Relaxed structures: amorphous Nb11Zr10Te79 oxide

A learned potential made each cell by melting and quenching, and DFT then relaxed it at 0 K.

A cell of the glass, with its volume free (Nb4O68Te26Zr3), relaxed in r2SCAN+rVV10:
101
Lattice="11.6676 0 0 0 11.6676 0 0 0 11.6676" pbc="T T T"
Te 10.434 6.337 0.007
O 8.658 11.655 0.002
O 1.042 0.348 0.502
O 7.083 9.284 0.591
O 4.499 8.53 0.814
O 5.194 11.084 0.788
O 4.54 5.724 0.925
O 3.348 1.458 1.021
Te 8.311 2.851 1.112
O 2.126 9.747 1.15
O 0.748 2.946 1.352
Te 5.179 1.163 1.463
Te 2.614 7.912 1.497
O 6.783 3.793 1.713
O 11.169 5.675 1.805
Zr 6.481 5.877 1.804
O 10.551 0.099 1.902
Te 5.801 9.512 2.034
Nb 1.993 2.14 2.345
O 9.568 3.354 2.394
O 6.629 7.787 2.502
O 3.519 3.411 2.625
O 8.407 5.803 2.637
O 7.221 11.096 2.566
O 1.075 7.948 2.85
O 1.502 0.458 3.123
O 4.483 0.363 3.178
O 3.479 8.118 3.232
Te 0.139 10.766 3.162
Te 10.066 5.22 3.256
O 9.488 9.648 3.431
O 2.034 5.639 3.732
O 5.29 5.789 3.662
Te 8.503 11.457 3.863
O 10.271 7.112 4.029
O 1.668 2.92 4.169
Te 3.077 4.209 4.387
Nb 1.816 7.49 4.524
O 7.041 1.371 4.633
Te 5.197 7.371 4.665
Te 8.897 8.268 4.661
O 11.1 11.465 4.697
Te 3.698 0.312 4.929
O 1.43 9.407 5.08
O 7.906 10.357 5.285
O 4.302 2.03 5.444
Te 6.333 2.879 5.436
O 3.505 7.117 5.526
O 8.212 3.687 5.726
O 5.009 10.996 5.844
O 0.782 6.735 5.93
O 6.032 6.527 6.205
O 9.857 8.548 6.256
O 2.272 4.452 6.564
Te 0.768 10.234 6.709
O 2.073 11.547 6.86
Te 9.548 3.17 6.979
O 9.301 1.323 7.125
Te 7.659 0 7.239
O 6.307 2.433 7.252
Te 0.757 5.296 7.267
O 1.735 8.986 7.735
Te 5.106 5.839 7.819
O 6.471 10.079 7.896
Te 4.565 10.321 7.869
O 9.081 10.579 7.953
Te 2.427 2.188 8.312
O 4.588 7.595 8.306
Te 9.076 8.659 8.283
O 4.518 0.453 8.455
O 8.861 3.858 8.537
O 6.801 6.03 8.614
O 1.449 6.334 8.628
O 1.067 3.505 8.794
O 10.854 8.621 8.75
O 7.312 0.767 9.028
O 3.997 2.996 9.024
Nb 5.796 1.977 9.275
Zr 1.095 8.167 9.498
O 6.522 3.602 9.786
O 9.34 6.29 9.778
O 4.665 9.774 9.849
O 4.338 5.648 9.896
O 1.889 1.445 9.976
Nb 7.886 5.123 9.975
O 8.635 9.239 10.198
O 1.21 10.167 10.185
Te 4.743 7.894 10.349
O 2.882 7.905 10.533
Te 7.389 10.533 10.828
Zr 0.666 3.188 10.93
O 11.299 4.846 10.908
O 5.516 1.465 11.034
O 10.706 1.776 11.158
O 2.365 4.265 11.335
Te 4.219 4.371 11.311
O 0.171 7.494 11.267
Te 2.416 11.056 11.29
O 8.813 4.015 11.405
O 7.063 5.946 11.462
Te 10.722 11.639 11.631

A cell of the glass, with its volume free (Nb4O68Te26Zr3), relaxed in r2SCAN+rVV10:
101
Lattice="11.4575 0 0 0 11.4575 0 0 0 11.4575" pbc="T T T"
O 2.641 4.072 0.097
O 6.214 10.595 0.061
Zr 2.951 8.266 0.466
Te 4.282 11.347 0.508
Te 4.345 4.701 0.662
Te 10.116 3.924 0.811
Te 9.556 7.94 0.779
O 0.996 7.678 0.88
O 4.111 9.668 1.45
O 5.357 1.043 1.518
O 8.095 1.639 1.521
O 6.97 5.584 1.589
O 7.916 8.379 1.645
O 9.492 10.845 1.621
O 2.799 0.411 1.835
Te 1.846 2.092 1.933
O 10.223 6.6 1.905
Te 11.307 10.631 1.966
O 11.362 3.714 2.134
O 0.165 0.974 2.327
O 3.644 3.127 2.276
O 2.903 7.281 2.423
Te 0.883 6.64 2.509
Nb 6.836 1.287 2.752
O 6.134 3.272 2.941
O 6.959 10.873 2.885
Te 6.765 8.994 3.16
Nb 7.003 5.198 3.288
O 4.814 5.497 3.381
O 8.827 4.62 3.641
O 0.267 8.039 3.639
O 2.02 2.029 3.878
O 10.979 10.479 3.962
Te 4.506 3.128 4.061
O 5.076 1.308 4.181
O 7.104 6.851 4.233
Te 3.877 6.873 4.279
O 8.089 9.196 4.44
O 7.881 1.607 4.464
O 2.396 9.4 4.483
O 2.244 6.004 4.558
Te 3.629 11.011 4.551
O 5.075 9.786 4.732
O 0.068 4.649 4.773
Te 0.451 1.662 5.114
Te 0.574 9.384 5.113
O 6.32 4.125 5.213
Te 9.666 4.613 5.412
O 9.708 6.46 5.479
O 1.224 0.051 5.712
Zr 8.21 7.746 5.93
Te 8.232 0.684 6.06
O 4.469 6.02 6.182
O 1.482 2.792 6.262
O 9.818 9.12 6.337
Te 1.24 4.863 6.378
O 3.847 11.121 6.448
O 6.541 11.389 6.418
O 6.346 8.421 6.488
O 4.481 2.759 6.664
O 10.505 1.619 6.751
Te 5.789 4.839 6.849
O 7.468 5.841 6.912
Nb 5.428 9.894 6.966
O 1.02 7.038 7.131
O 10.993 4.724 7.249
O 8 2.079 7.307
O 3.943 8.77 7.71
Te 3.477 1.771 7.864
O 8.467 8.127 8.208
Te 9.579 9.67 8.172
Te 9.995 2.425 8.406
O 6.229 10.092 8.727
O 0.431 2.491 8.919
O 3.077 3.325 8.902
Te 0.486 6.934 8.912
O 11.197 9.002 8.88
O 1.599 5.281 9.039
Te 3.946 7.379 8.997
O 4.876 1.264 9.068
Te 8.095 5.965 9.232
O 9.776 0.78 9.274
O 6.324 6.481 9.384
Te 6.334 2.739 9.476
O 2.08 7.818 9.63
O 7.837 4.19 9.906
Nb 1.505 3.625 10.021
Te 1.119 11.343 10.102
O 4.412 8.651 10.315
O 7.315 1.513 10.419
Te 6.763 9.252 10.354
O 8.534 10.06 10.364
O 1.842 1.498 10.814
O 5.233 3.504 10.893
O 11.399 4.473 10.913
O 8.756 6.767 11.005
O 2.106 10.128 11.156
Zr 8.993 0.585 11.311
O 3.828 6.403 11.292
O 11.113 11.147 11.268
O 10.169 2.228 11.434

A cell of the glass, with its volume free (Nb4O68Te26Zr3), relaxed in r2SCAN+rVV10:
101
Lattice="11.6233 0 0 0 11.6233 0 0 0 11.6233" pbc="T T T"
Te 9.763 0.937 0.044
O 3.759 5.799 0.048
Te 5.357 2.333 0.09
Te 8.598 8.396 0.128
O 2.291 11.025 0.094
O 1.189 6.941 0.229
O 2.042 2.896 0.286
Te 10.707 4.532 0.591
O 3.428 8.458 0.589
Te 4.007 10.235 0.635
O 8.902 4.554 1.081
O 8.537 10.402 1.137
O 5.524 0.982 1.312
O 6.113 5.002 1.257
O 0.264 9.246 1.27
Te 0.932 10.94 1.529
Te 4.305 5.672 1.827
O 9.57 1.069 1.915
O 10.906 6.265 1.946
O 11.538 3.607 2.002
Te 0.945 7.13 2.108
O 3.96 3.858 2.242
O 2.085 5.486 2.219
Zr 1.986 3.324 2.316
O 7.708 6.865 2.411
O 2.692 10.408 2.469
Te 7.528 5.036 2.579
Te 8.045 11.386 2.709
O 6.634 9.843 3.027
O 2.592 1.437 3.059
Te 3.846 0.099 3.617
O 4.274 8.543 3.993
O 9.226 10.852 4.041
O 5.893 5.185 4.182
O 1.278 3.475 4.281
Te 6.139 8.526 4.275
O 0.772 6.055 4.548
Te 9.439 7.445 4.451
O 11.134 8.926 4.566
Te 11.291 4.354 4.816
O 8.382 5.809 4.824
Te 0.242 1.005 4.954
O 4.462 1.397 5.047
O 2.067 8.198 5.08
O 2.952 10.859 5.069
O 10.654 2.418 5.163
O 8.386 8.68 5.415
Te 2.556 6.377 5.522
O 7.529 3.434 5.688
O 5.651 9.697 5.695
Te 6.787 5.158 5.849
O 8.007 0.643 6.037
O 10.368 6.886 6.03
Nb 3.695 9.274 6.02
Te 3.261 2.523 6.058
Nb 0.177 8.314 6.146
O 1.599 1.462 6.243
O 11.05 11.518 6.175
Zr 9.221 10.559 6.267
O 3.926 7.414 6.606
O 0.056 4.329 6.677
Te 6.843 1.818 6.856
O 5.068 4.085 6.858
O 1.308 6.726 6.973
O 1.612 9.475 7.15
O 10.639 9.22 7.267
O 2.63 4.568 7.401
O 3.83 1.729 7.657
O 4.193 10.017 7.666
O 7.875 9.766 7.75
O 8.061 2.473 8.244
O 8.511 5.107 8.238
O 9.503 0.025 8.325
O 6.337 0.369 8.335
Nb 0.74 5.184 8.262
Te 4.296 4.924 8.432
Te 8.975 6.896 8.654
Zr 4.307 0.042 8.82
O 6.892 7.041 8.776
Te 0.991 10.15 8.834
O 10.931 6.155 8.862
O 2.238 11.508 8.903
Te 8.035 10.958 9.197
O 6.034 4.15 9.414
O 2.101 6.085 9.416
Te 5.94 8.538 9.434
O 0.788 3.722 9.493
O 3.555 3.708 9.746
Te 7.817 3.718 9.669
O 4.458 7.503 9.768
O 1.923 8.82 9.808
Te 2.138 2.462 10.104
O 9.159 9.368 10.239
O 4.593 10.267 10.392
O 4.209 1.32 10.508
O 8.918 6.73 10.576
Nb 2.698 7.276 10.705
O 7.075 2.104 10.861
O 10.331 2.714 11.31
O 6.711 8.443 11.284
O 11.47 0.138 11.525

A cell of the glass, with its volume free (Nb2O65Te26Zr4), relaxed in r2SCAN+rVV10:
97
Lattice="11.3213 0 0 0 11.3213 0 0 0 11.3213" pbc="T T T"
Te 10.119 5.46 0.28
Te 2.262 9.333 0.47
O 5.638 0.36 0.605
Te 4.567 1.878 0.58
O 8.332 6.14 0.597
Te 7.047 4.603 0.809
Zr 9.744 1.624 0.971
Zr 5.917 9.721 1.033
O 8.495 3.432 1.053
Te 3.052 5.84 1.083
O 0.068 2.793 1.458
O 0.43 8.894 1.455
Te 9.9 9.295 1.54
O 5.466 3.232 1.599
O 10.173 11.139 1.682
O 2.843 7.78 1.759
O 1.24 5.654 2.126
O 5.995 7.932 2.128
O 10.137 6.698 2.232
O 7.481 10.326 2.306
O 2.758 3.18 2.389
O 6.963 5.058 2.646
O 4.047 5.798 2.656
O 4.404 9.924 2.654
O 4.596 1.334 2.849
Te 1.047 2.903 3.076
O 9.189 1.775 3.181
Te 0.386 6.873 3.273
O 1.354 1.001 3.402
Te 7.419 6.954 3.412
Zr 4.271 7.79 3.368
O 9.721 9.247 3.449
Te 4.734 3.085 3.744
O 6.628 2.537 4.089
Te 7.913 10.385 4.118
Te 4.262 11.126 4.198
Te 8.427 3.117 4.25
O 5.738 6.705 4.349
O 0.011 5.406 4.455
O 1.585 9.888 4.637
O 2.608 7.18 4.732
O 7.326 8.698 4.655
O 6.094 11.101 4.651
Te 0.268 11.316 4.831
O 4.123 9.097 5.078
O 7.97 6.073 5.157
O 4.191 1.987 5.25
O 2.131 3.553 5.372
O 8.56 2.204 5.915
Te 2.384 8.619 5.935
O 0.434 7.761 6.04
O 1.164 0.924 6.146
Te 1.03 4.916 6.138
O 10.89 3.756 6.359
Te 6.518 6.441 6.423
O 10.72 10.248 6.484
O 5.908 4.732 6.597
Te 10.073 8.484 6.579
Zr 2.743 2.078 6.826
O 3.646 0.083 7.087
Te 7.049 1.46 7.128
O 8.119 6.412 7.73
O 4.502 2.402 7.947
O 1.996 3.759 7.938
O 8.504 0.623 7.998
O 10.926 5.678 8
Te 9.76 4.115 8.135
O 7.899 9.189 8.192
O 7.079 2.9 8.328
O 10.366 8.201 8.405
O 4.231 9.191 8.478
O 6.139 0.033 8.618
O 3.384 6.559 8.562
Te 4.259 11.038 8.819
O 1.926 1.408 8.884
O 10.918 2.937 9.001
Te 5.255 3.701 9.047
Te 0.632 6.885 9.233
O 6.125 7.236 9.23
Te 8.02 7.635 9.224
Te 0.242 0.145 9.307
Nb 4.29 7.572 9.691
Nb 8.121 10.908 9.674
Te 1.595 3.263 9.769
O 9.248 4.871 9.936
O 9.845 10.316 9.914
O 1.45 10.165 9.996
O 3.533 3.667 10.143
O 1.042 5.261 10.197
O 5.766 2.465 10.462
O 10.666 7.117 10.704
O 2.206 7.794 10.659
O 7.192 9.581 10.781
O 8.362 0.955 10.908
O 11.264 1.087 10.877
O 4.244 9.251 11.152
O 4.567 6.472 11.28

A cell of the glass, with its volume free (Nb4O66Te25Zr3), relaxed in r2SCAN+rVV10:
98
Lattice="11.5947 0 0 0 11.5947 0 0 0 11.5947" pbc="T T T"
O 0.888 1.268 0.041
O 9.896 2.475 0.182
Nb 6.531 5.083 0.161
Te 10.214 4.292 0.288
O 6.054 8.735 0.28
O 3.396 8.799 0.338
Te 1.638 9.515 0.615
O 3.67 2.132 0.906
Nb 1.721 2.597 0.877
O 5.131 6.467 1.066
O 0.386 3.89 1.185
O 10.052 0.187 1.474
O 6.172 3.718 1.586
O 8.281 9.039 1.634
O 7.525 6.182 1.66
O 9.504 4.423 2.029
O 6.134 1.112 2.121
O 1.235 8.601 2.131
Nb 4.846 2.626 2.242
Zr 6.319 8.03 2.175
Te 10.014 9.079 2.299
Te 8.946 1.342 2.418
Te 3.342 6.233 2.353
O 10.118 7.094 2.372
O 3.665 4.347 2.504
O 1.618 1.914 2.774
O 5.817 9.914 2.855
Te 8.784 5.963 3.125
O 3.962 0.716 3.249
O 8.107 11.44 3.318
O 4.62 7.229 3.374
O 7.603 7.537 3.73
Te 6.142 11.55 3.673
O 10.216 1.673 3.823
O 2.173 6.185 3.988
O 5.112 2.745 4.236
O 9.914 9.239 4.198
Te 2.432 1.082 4.275
O 1.768 10.943 4.297
O 11.186 5.027 4.597
O 7.768 2.391 4.716
Te 1.354 4.694 4.862
Te 6.335 3.923 5.041
Te 2.849 9.201 5.216
Te 8.341 8.947 5.379
O 4.766 10.145 5.441
O 4.704 5.107 5.48
Te 9.522 2.378 5.557
O 8.969 7.262 5.859
O 9.528 0.488 6.032
Te 5.429 6.822 5.96
O 1.215 8.181 6.001
O 3.782 7.695 6.37
O 8.219 4.613 6.627
O 0.205 2.392 6.674
O 1.522 5.411 6.669
O 6.936 11.255 6.678
O 6.018 3.177 6.768
O 2.684 10.199 6.835
O 9.291 9.709 6.941
Te 9.806 5.81 7.117
O 6.736 8.634 7.068
Te 5.297 10.331 7.311
O 4.598 0.606 7.505
O 8.448 2.125 7.514
Te 1.57 7.183 7.578
Te 8.643 11.428 7.623
O 5.844 6.187 7.687
Te 0.959 11.015 7.682
Te 7.31 3.489 8.171
O 11.397 6.987 8.158
Te 0.292 3.099 8.387
O 10.363 4.274 8.408
O 8.76 6.523 8.512
O 1.044 9.276 8.628
O 3.734 2.846 8.676
O 1.942 0.405 8.84
Zr 7.059 7.584 8.806
O 10.846 10.888 9.027
O 6.344 2.049 9.166
Te 4.607 1.275 9.284
O 10.884 1.819 9.276
O 5.056 8.353 9.294
O 6.05 11.015 9.567
Te 3.506 4.566 9.72
Te 11.043 9.013 9.832
O 7.941 9.156 9.893
O 8.615 0.157 10.5
O 6.398 6.493 10.453
O 5.105 4.165 10.704
O 3.41 6.302 10.688
Zr 10.513 0.615 10.913
O 2.306 3.744 10.923
Nb 4.639 7.73 10.953
O 0.888 8.206 10.951
Te 7.2 10.525 10.987
O 8.133 4.438 11.212
O 11.02 10.183 11.38

A cell of the glass, with its volume free (Nb4O68Te26Zr3), relaxed in r2SCAN+rVV10:
101
Lattice="11.6738 0 0 0 11.6738 0 0 0 11.6738" pbc="T T T"
O 4.018 7.303 -0.001
O 1.348 11.635 0.233
O 10.521 1.131 0.287
O 6.766 7.877 0.266
O 2.817 3.698 0.391
Nb 6.041 0.68 0.466
O 7.909 1.069 0.803
O 9.513 7.838 0.885
O 0.643 8.516 0.936
Te 2.894 10.783 0.873
Te 0.835 1.806 0.982
O 6.37 10.516 0.967
O 1.964 6.186 1.226
Te 7.859 9.224 1.305
Te 11.083 7.363 1.778
Te 9.523 0.904 1.885
O 0.474 3.76 2.008
O 2.482 1.47 2.122
O 9.33 10.761 2.188
O 5.482 1.158 2.274
Te 2.111 4.659 2.268
O 0.002 1.043 2.548
O 4.861 3.659 3.234
O 11.08 8.643 3.26
O 6.463 8.65 3.295
O 7.584 3.012 3.387
O 3.802 6.101 3.631
O 1.155 5.971 3.726
O 2.07 11.017 3.736
Te 1.917 1.242 4.005
Te 5.534 2.014 3.957
O 9.052 7.177 3.958
Te 5.543 5.389 4.118
O 2.322 8.558 4.106
Te 9.231 2.977 4.277
Te 9.586 9.102 4.412
O 3.776 1.346 4.556
O 9.262 1.162 4.747
Te 5.533 9.168 4.767
Te 2.373 6.818 4.883
O 6.437 11.104 4.912
O 11.037 10.292 5.064
Nb 1.328 9.95 5.253
O 5.412 7.065 5.358
O 5.398 4.492 5.744
O 10.434 5.434 5.671
O 0.987 0.204 5.755
Te 8.838 6.423 5.762
O 11.141 2.5 5.858
O 8.405 3.643 5.936
O 1.959 4.372 5.954
O 0.762 8.114 6.101
Zr 10.637 0.484 6.238
O 9.776 8.088 6.174
O 6.877 9.027 6.19
O 8.978 10.901 6.4
O 6.652 1.494 6.599
O 2.647 9.944 6.571
Zr 0.047 4.192 6.655
Te 7.083 10.999 6.707
O 4.331 8.241 7.289
O 4.89 11.122 7.323
Te 7.575 2.834 7.459
Te 3.164 3.831 7.472
Te 5.348 6.684 7.45
O 3.656 5.711 7.634
O 11.62 10.108 7.654
O 9.052 1.679 7.842
O 8.391 6.235 7.857
Nb 0.033 8.014 7.904
O 0.078 6.086 8.018
O 11.53 0.928 8.219
Te 3.702 10.025 8.161
O 10.609 3.728 8.375
O 1.458 3.88 8.356
O 2.313 11.514 8.69
O 10.094 8.116 8.973
O 1.34 8.314 9.158
Te 0.564 11.1 9.16
O 7.021 9.219 9.26
O 3.94 3.545 9.363
O 5.447 7.002 9.486
Te 10.244 2.293 9.569
Te 8.735 6.859 9.614
Te 8.029 10.7 9.725
Nb 0.216 5.102 9.799
O 9.858 5.45 10.04
O 8.436 2.928 10.055
O 6.62 0.163 10.24
O 2.294 5.65 10.192
O 11.468 3.511 10.719
O 6.977 5.153 10.66
Te 5.317 8.37 10.792
Te 3.855 4.697 10.862
O 0.149 6.526 10.959
O 2.702 9.547 11.142
Zr 1.94 7.563 11.309
O 8.675 9.987 11.36
O 6.034 2.656 11.53
O 4.173 0.186 11.648
Te 7.599 3.734 11.605
